Relaxed structures from a DFT study of the gas-phase addition VOCl3 + H2 → VH(OH)Cl3

They can include metastable forms and fragments. Learned potentials proposed many of the starting structures.

A free molecule (3 Cl, 2 H, 1 O and 1 V atoms, singlet), relaxed in ωB97X-D3(BJ):
7
pbc="F F F"
V -0.281 0.109 0.002
Cl -0.474 -1.087 -1.82
Cl -1.996 1.349 -0.122
Cl -0.107 -0.188 2.163
H -0.473 -1.373 0.354
O 1.248 0.839 -0.305
H 2.085 0.351 -0.273
